Relaxed structures: Pnma LaScO3(100) on Pnma SrSnO3(001)

1 cell of LaScO3(100) on 1 of SrSnO3(001), with [001] along [100]; the film is strained by +0.8% and +0.0% in the plane and −0.3% along its normal. The learned potential PET-MAD placed the film on the substrate, for up to three pairs of terminations. DFT then relaxed up to 6 Å on each side of the interface, with the rest of the substrate held and the rest of the film rigid, and the same atoms of each slab alone.

The interface (14 La, 84 O, 14 Sc, 14 Sn and 14 Sr atoms), relaxed in r2SCAN+rVV10:
140
Lattice="5.7189 0 0 0 8.081 0 0 0 53.76" pbc="T T F"
O 1.72 4.113 7.312
O 1.72 8.008 7.313
O 5.391 2.02 7.89
Sr 2.829 2.022 8.03
Sr 2.865 6.062 8.232
Sn 0.104 0.051 8.397
Sn 0.104 3.989 8.397
O 5.427 6.061 8.489
O 4.044 0.218 9.451
O 4.045 3.822 9.451
O 1.123 0.256 10.119
O 1.123 3.783 10.118
O 2.738 6.06 10.764
Sn 2.858 -0.001 11.159
Sr 5.521 2.021 11.212
Sn 2.857 4.04 11.159
Sr 0.133 6.061 11.209
O 2.976 2.02 11.546
O 4.475 4.323 12.417
O 4.475 7.799 12.417
O 1.615 4.323 12.792
O 1.615 7.799 12.792
O 0.071 2.02 13.653
Sn 0 0 14.034
Sn 0 4.04 14.034
Sr 3.007 6.061 14.005
Sr 2.712 2.02 14.063
O 5.648 6.061 14.414
O 4.103 0.282 15.276
O 4.103 3.758 15.276
O 1.244 0.282 15.651
O 1.244 3.758 15.651
O 2.789 6.061 16.512
Sn 2.859 0 16.893
Sr 5.571 2.02 16.864
Sn 2.859 4.04 16.893
Sr 0.148 6.061 16.922
O 2.93 2.02 17.273
O 4.475 4.323 18.135
O 4.475 7.799 18.135
O 1.615 4.323 18.51
O 1.615 7.799 18.51
O 0.071 2.02 19.371
Sr 3.007 6.061 19.723
Sn 0 0 19.752
Sr 2.712 2.02 19.781
Sn 0 4.04 19.752
O 5.648 6.061 20.132
O 4.103 0.282 20.994
O 4.103 3.758 20.994
O 1.248 0.297 21.361
O 1.248 3.744 21.36
O 2.683 6.061 22.323
Sn 2.86 0.03 22.606
Sr 5.606 2.02 22.647
Sn 2.86 4.01 22.606
Sr 0.131 6.061 22.619
O 3.048 2.02 22.966
O 4.465 4.388 23.823
O 4.466 7.734 23.823
O 1.596 0.013 24.23
O 1.596 4.028 24.229
O 5.33 2.021 25.244
Sr 2.875 6.061 25.32
Sn 5.666 0.005 25.457
Sn 5.666 4.037 25.457
Sr 2.764 2.021 25.577
O 0.346 6.062 25.682
O 4.078 4.339 26.692
O 4.077 7.783 26.692
O 1.121 0.37 27.108
O 1.122 3.67 27.107
La 5.634 6.061 28.175
Sc 2.82 0.027 28.303
O 3.351 2.021 28.274
Sc 2.821 4.014 28.303
O 2.285 6.061 28.463
La 5.691 2.022 28.551
O 4.459 4.469 29.53
O 4.459 7.652 29.53
O 1.587 0.416 29.98
O 1.586 3.625 29.979
La 2.865 6.061 30.94
O 5.097 2.021 31.001
Sc 5.657 0.005 31.197
Sc 5.657 4.035 31.198
O 0.503 6.061 31.337
La 2.742 2.021 31.384
O 3.979 4.471 32.37
O 3.978 7.65 32.37
O 1.117 0.43 32.88
O 1.121 3.61 32.878
La 5.606 6.061 33.81
O 3.379 2.021 33.867
Sc 2.806 0 34.057
Sc 2.807 4.042 34.057
O 2.234 6.061 34.247
La 0.007 2.021 34.304
O 4.494 4.472 35.235
O 4.494 7.65 35.236
O 1.637 0.429 35.765
O 1.633 3.611 35.764
La 2.867 6.061 36.696
O 5.094 2.021 36.752
Sc 5.666 0 36.942
Sc 5.666 4.041 36.943
O 0.519 6.061 37.133
La 2.747 2.021 37.189
O 3.978 4.471 38.12
O 3.979 7.651 38.121
O 1.121 3.61 38.649
O 1.117 0.43 38.65
O 3.379 2.021 39.638
La 5.606 6.061 39.581
Sc 2.806 0 39.828
Sc 2.807 4.042 39.828
O 2.234 6.061 40.018
La 0.007 2.021 40.074
O 4.494 4.472 41.005
O 4.494 7.65 41.007
O 1.637 0.429 41.536
O 1.633 3.611 41.534
La 2.855 6.063 42.426
O 5.121 2.022 42.605
Sc 5.695 4.053 42.73
Sc 5.696 8.071 42.729
O 0.515 6.063 42.917
La 2.71 2.021 42.984
O 3.934 4.444 43.811
O 3.936 7.678 43.813
O 1.162 0.4 44.434
O 1.163 3.642 44.434
O 3.221 2.022 45.431
La 5.707 6.065 45.441
Sc 2.983 4.143 45.524
Sc 2.984 7.984 45.525
La 5.541 2.025 45.727
O 2.293 6.063 45.828
O 4.771 4.16 46.457
O 4.771 7.965 46.457

The strained slab of Pnma LaScO3(100) alone (14 La, 42 O and 14 Sc atoms), relaxed in r2SCAN+rVV10:
70
Lattice="5.7189 0 0 0 8.081 0 0 0 33.6" pbc="T T F"
O 0.86 0.123 7.29
O 0.86 3.921 7.289
O 3.325 2.021 7.925
La 0.081 6.062 8.03
Sc 2.646 0.097 8.208
Sc 2.646 3.946 8.207
La 5.639 2.022 8.316
O 2.435 6.062 8.286
O 4.458 4.424 9.309
O 4.458 7.698 9.309
O 1.691 0.393 9.926
O 1.69 3.649 9.924
O 5.123 2.021 10.844
La 2.92 6.062 10.755
Sc 5.658 0.014 11.013
Sc 5.659 4.029 11.013
O 0.506 6.062 11.098
La 2.774 2.022 11.308
O 4.011 4.469 12.223
O 4.011 7.655 12.223
O 1.129 0.431 12.73
O 1.133 3.611 12.729
O 3.391 2.021 13.718
La 5.618 6.062 13.661
Sc 2.818 0 13.908
Sc 2.819 4.042 13.908
O 2.247 6.062 14.098
La 0.019 2.021 14.155
O 4.506 4.472 15.086
O 4.506 7.651 15.087
O 1.649 0.43 15.616
O 1.645 3.612 15.614
La 2.879 6.062 16.547
O 5.106 2.021 16.603
Sc 5.678 0 16.793
Sc 5.678 4.042 16.794
La 2.759 2.021 17.04
O 0.531 6.061 16.984
O 3.99 4.472 17.971
O 3.991 7.651 17.972
O 1.129 0.431 18.501
O 1.133 3.611 18.5
La 5.618 6.062 19.432
O 3.391 2.021 19.489
Sc 2.818 0 19.678
Sc 2.819 4.042 19.679
La 0.019 2.021 19.925
O 2.247 6.062 19.869
O 4.506 4.472 20.856
O 4.506 7.651 20.858
O 1.649 0.43 21.387
O 1.645 3.612 21.385
La 2.867 6.064 22.277
O 5.133 2.023 22.456
Sc 5.707 4.053 22.581
Sc 5.708 8.072 22.58
La 2.722 2.022 22.835
O 0.527 6.063 22.768
O 3.946 4.444 23.662
O 3.948 7.678 23.664
O 1.174 0.401 24.285
O 1.175 3.643 24.285
O 3.233 2.023 25.282
La 0 6.065 25.291
Sc 2.995 4.143 25.375
Sc 2.996 7.984 25.376
La 5.553 2.025 25.577
O 2.305 6.064 25.678
O 4.783 4.16 26.308
O 4.783 7.965 26.308

The interface (14 La, 84 O, 14 Sc, 14 Sn and 14 Sr atoms), relaxed in r2SCAN+rVV10:
140
Lattice="5.7189 0 0 0 8.081 0 0 0 53.76" pbc="T T F"
O 3.877 4.15 7.234
O 1.741 7.946 7.335
O 0.167 2.074 7.999
Sr 2.769 2.086 8.132
Sr 2.857 6.077 8.326
Sn 5.439 4.011 8.424
Sn 0.165 0.056 8.463
O 5.6 6.061 8.67
O 4.072 0.272 9.444
O 1.373 3.887 9.734
O 4.222 3.526 9.909
O 1.148 0.187 10.206
O 2.856 6.059 10.854
Sn 2.881 0.006 11.238
Sr 5.653 2.052 11.271
Sn 2.849 4.03 11.251
Sr 0.142 6.07 11.279
O 2.812 2.007 11.663
O 4.475 4.323 12.497
O 4.475 7.799 12.497
O 1.615 4.323 12.872
O 1.615 7.799 12.872
O 0.071 2.02 13.734
Sn 0 0 14.114
Sr 2.712 2.02 14.143
Sn 0 4.04 14.114
Sr 3.007 6.061 14.085
O 5.648 6.061 14.495
O 4.103 0.282 15.356
O 4.103 3.758 15.356
O 1.244 0.282 15.731
O 1.244 3.758 15.731
O 2.789 6.061 16.593
Sr 5.571 2.02 16.944
Sn 2.859 0 16.973
Sn 2.859 4.04 16.973
Sr 0.148 6.061 17.003
O 2.93 2.02 17.354
O 4.475 4.323 18.216
O 4.475 7.799 18.216
O 1.615 4.323 18.59
O 1.615 7.799 18.59
O 0.071 2.02 19.452
Sn 0 0 19.832
Sn 0 4.04 19.832
Sr 3.007 6.061 19.803
Sr 2.712 2.02 19.862
O 5.648 6.061 20.213
O 4.103 0.282 21.075
O 4.103 3.758 21.075
O 1.248 0.297 21.441
O 1.247 3.744 21.441
O 2.684 6.062 22.403
Sn 2.86 0.03 22.687
Sr 5.606 2.02 22.728
Sn 2.86 4.011 22.687
Sr 0.132 6.061 22.699
O 3.048 2.021 23.047
O 4.466 4.388 23.903
O 4.466 7.735 23.903
O 1.597 0.012 24.31
O 1.597 4.03 24.311
O 5.332 2.021 25.324
Sr 2.876 6.061 25.402
Sn 5.666 0.004 25.537
Sn 5.666 4.037 25.537
Sr 2.766 2.02 25.657
O 0.345 6.061 25.763
O 4.078 4.337 26.772
O 4.077 7.786 26.771
O 1.121 0.371 27.188
O 1.122 3.672 27.188
La 5.636 6.062 28.257
Sc 2.821 0.027 28.383
O 3.352 2.021 28.357
Sc 2.821 4.015 28.382
O 2.286 6.062 28.542
La 5.692 2.022 28.631
O 4.46 4.47 29.61
O 4.459 7.652 29.61
O 1.587 0.416 30.059
O 1.587 3.626 30.059
La 2.867 6.061 31.02
O 5.098 2.021 31.081
Sc 5.658 0.006 31.278
Sc 5.658 4.036 31.278
O 0.504 6.062 31.416
La 2.743 2.022 31.463
O 3.981 4.472 32.45
O 3.98 7.65 32.451
O 1.119 0.431 32.959
O 1.122 3.611 32.958
O 3.38 2.021 33.947
La 5.608 6.062 33.89
Sc 2.808 0.001 34.137
Sc 2.808 4.042 34.137
O 2.236 6.062 34.327
La 0.009 2.022 34.384
O 4.495 4.473 35.315
O 4.496 7.651 35.316
O 1.638 0.43 35.845
O 1.635 3.612 35.843
O 5.096 2.022 36.832
La 2.868 6.062 36.776
Sc 5.668 0.001 37.022
Sc 5.667 4.042 37.023
O 0.521 6.062 37.213
La 2.748 2.022 37.269
O 3.979 4.472 38.2
O 3.981 7.652 38.201
O 1.119 0.431 38.73
O 1.122 3.611 38.729
O 3.38 2.021 39.718
La 5.608 6.062 39.661
Sc 2.808 0.001 39.907
Sc 2.808 4.042 39.908
O 2.236 6.062 40.098
La 0.009 2.022 40.154
O 4.495 4.473 41.085
O 4.496 7.651 41.087
O 1.638 0.43 41.616
O 1.635 3.612 41.614
La 2.856 6.064 42.506
O 5.122 2.023 42.685
Sc 5.697 4.054 42.809
Sc 5.697 8.072 42.809
O 0.517 6.064 42.997
La 2.711 2.022 43.064
O 3.935 4.444 43.891
O 3.937 7.679 43.893
O 1.163 0.401 44.514
O 1.164 3.643 44.514
O 3.222 2.023 45.511
La 5.708 6.066 45.52
Sc 2.984 4.143 45.603
Sc 2.985 7.984 45.605
La 5.543 2.025 45.806
O 2.295 6.064 45.907
O 4.772 4.161 46.537
O 4.772 7.965 46.537
